Relaxed surfaces of Cs2Pt4Ge3Si (Pnma)

Miller indices refer to the conventional cell with roughly a = 12.6 Å, b = 5.6 Å, c = 14.8 Å. A slab's termination, or an adsorbate's site, needn't be the most stable one. Unless it was free, the lattice is the bulk crystal's, which may come from another functional.

A (001) slab (8 Cs, 12 Ge, 16 Pt and 4 Si atoms), relaxed in RPBE:
40
Lattice="5.6671 0 0 0 13.0928 0 0 0 31.3455" pbc="T T F"
Cs 1.417 3.563 8.481
Cs 4.25 12.726 8.632
Ge 1.417 6.628 10.423
Ge 4.25 9.582 10.454
Si 4.25 3.451 10.691
Ge 1.417 13.082 10.869
Pt 2.839 1.885 11.874
Pt 5.662 1.885 11.874
Pt 2.836 5.047 11.851
Pt 5.664 5.047 11.851
Pt 0.006 8.094 11.933
Pt 2.828 8.094 11.933
Pt 2.836 11.183 11.877
Pt 5.664 11.183 11.877
Ge 4.25 13.073 12.892
Si 1.417 9.667 13.106
Ge 1.417 3.475 13.244
Ge 4.25 6.544 13.33
Cs 1.417 13.091 15.445
Cs 4.25 9.819 15.609
Cs 4.25 3.272 15.736
Cs 1.417 6.545 15.901
Ge 4.25 13.09 18.016
Ge 1.417 10.021 18.102
Si 1.417 3.12 18.239
Ge 4.25 6.526 18.453
Pt 0.006 1.548 19.412
Pt 2.828 1.548 19.412
Pt 2.836 4.636 19.468
Pt 5.664 4.636 19.468
Pt 2.839 8.431 19.472
Pt 5.662 8.431 19.472
Pt 2.836 11.593 19.495
Pt 5.664 11.593 19.495
Ge 1.417 6.535 20.476
Si 4.25 9.997 20.654
Ge 1.417 0.081 20.922
Ge 4.25 3.035 20.892
Cs 4.25 6.18 22.714
Cs 1.417 10.109 22.864

A (001) slab with H added as an adsorbate (8 Cs, 12 Ge, 1 H, 16 Pt and 4 Si atoms), relaxed in RPBE with the first 34 atoms held:
41
Lattice="5.6671 0 0 0 13.0928 0 0 0 31.3455" pbc="T T F"
Cs 1.417 3.563 7.231
Cs 4.25 12.726 7.382
Ge 1.417 6.628 9.173
Ge 4.25 9.582 9.204
Si 4.25 3.451 9.441
Ge 1.417 13.082 9.619
Pt 2.839 1.885 10.624
Pt 5.662 1.885 10.624
Pt 2.836 5.047 10.601
Pt 5.664 5.047 10.601
Pt 2.836 11.183 10.627
Pt 5.664 11.183 10.627
Pt 0.006 8.094 10.683
Pt 2.828 8.094 10.683
Ge 4.25 13.073 11.642
Si 1.417 9.667 11.856
Ge 1.417 3.475 11.994
Ge 4.25 6.544 12.08
Cs 1.417 13.091 14.195
Cs 4.25 9.819 14.359
Cs 4.25 3.272 14.486
Cs 1.417 6.545 14.651
Ge 4.25 13.09 16.766
Ge 1.417 10.021 16.852
Si 1.417 3.12 16.989
Ge 4.25 6.526 17.203
Pt 0.006 1.548 18.162
Pt 2.828 1.548 18.162
Pt 2.836 4.636 18.218
Pt 5.664 4.636 18.218
Pt 2.839 8.431 18.222
Pt 5.662 8.431 18.222
Pt 2.836 11.593 18.245
Pt 5.664 11.593 18.245
Ge 1.417 6.528 19.25
Si 4.25 10.005 19.263
Ge 4.25 3.027 19.642
Ge 1.417 0.081 19.693
H 4.25 9.975 20.817
Cs 4.25 6.099 21.505
Cs 1.417 10.058 21.575

A (001) slab with H added as an adsorbate (8 Cs, 12 Ge, 1 H, 16 Pt and 4 Si atoms), relaxed in RPBE with the first 34 atoms held:
41
Lattice="5.6671 0 0 0 13.0928 0 0 0 31.3455" pbc="T T F"
Cs 1.417 3.563 7.231
Cs 4.25 12.726 7.382
Ge 1.417 6.628 9.173
Ge 4.25 9.582 9.204
Si 4.25 3.451 9.441
Ge 1.417 13.082 9.619
Pt 2.839 1.885 10.624
Pt 5.662 1.885 10.624
Pt 2.836 5.047 10.601
Pt 5.664 5.047 10.601
Pt 2.836 11.183 10.627
Pt 5.664 11.183 10.627
Pt 0.006 8.094 10.683
Pt 2.828 8.094 10.683
Ge 4.25 13.073 11.642
Si 1.417 9.667 11.856
Ge 1.417 3.475 11.994
Ge 4.25 6.544 12.08
Cs 1.417 13.091 14.195
Cs 4.25 9.819 14.359
Cs 4.25 3.272 14.486
Cs 1.417 6.545 14.651
Ge 4.25 13.09 16.766
Ge 1.417 10.021 16.852
Si 1.417 3.12 16.989
Ge 4.25 6.526 17.203
Pt 0.006 1.548 18.162
Pt 2.828 1.548 18.162
Pt 2.836 4.636 18.218
Pt 5.664 4.636 18.218
Pt 2.839 8.431 18.222
Pt 5.662 8.431 18.222
Pt 2.836 11.593 18.245
Pt 5.664 11.593 18.245
Ge 1.417 6.534 19.009
Si 4.25 10.011 19.414
Ge 1.417 0.08 19.675
Ge 4.25 3.018 19.655
H 1.417 6.598 20.658
Cs 4.25 6.167 21.459
Cs 1.417 10.099 21.627

A (001) slab with H added as an adsorbate (8 Cs, 12 Ge, 1 H, 16 Pt and 4 Si atoms), relaxed in RPBE with the first 34 atoms held:
41
Lattice="5.6671 0 0 0 13.0928 0 0 0 31.3455" pbc="T T F"
Cs 1.417 3.563 7.231
Cs 4.25 12.726 7.382
Ge 1.417 6.628 9.173
Ge 4.25 9.582 9.204
Si 4.25 3.451 9.441
Ge 1.417 13.082 9.619
Pt 2.839 1.885 10.624
Pt 5.662 1.885 10.624
Pt 2.836 5.047 10.601
Pt 5.664 5.047 10.601
Pt 2.836 11.183 10.627
Pt 5.664 11.183 10.627
Pt 0.006 8.094 10.683
Pt 2.828 8.094 10.683
Ge 4.25 13.073 11.642
Si 1.417 9.667 11.856
Ge 1.417 3.475 11.994
Ge 4.25 6.544 12.08
Cs 1.417 13.091 14.195
Cs 4.25 9.819 14.359
Cs 4.25 3.272 14.486
Cs 1.417 6.545 14.651
Ge 4.25 13.09 16.766
Ge 1.417 10.021 16.852
Si 1.417 3.12 16.989
Ge 4.25 6.526 17.203
Pt 0.006 1.548 18.162
Pt 2.828 1.548 18.162
Pt 2.836 4.636 18.218
Pt 5.664 4.636 18.218
Pt 2.839 8.431 18.222
Pt 5.662 8.431 18.222
Pt 2.836 11.593 18.245
Pt 5.664 11.593 18.245
Ge 1.417 6.549 19.244
Si 4.25 10.001 19.401
Ge 4.25 3.05 19.486
Ge 1.417 0.084 19.688
H 4.25 3.056 21.069
Cs 4.25 6.262 21.457
Cs 1.417 10.132 21.631
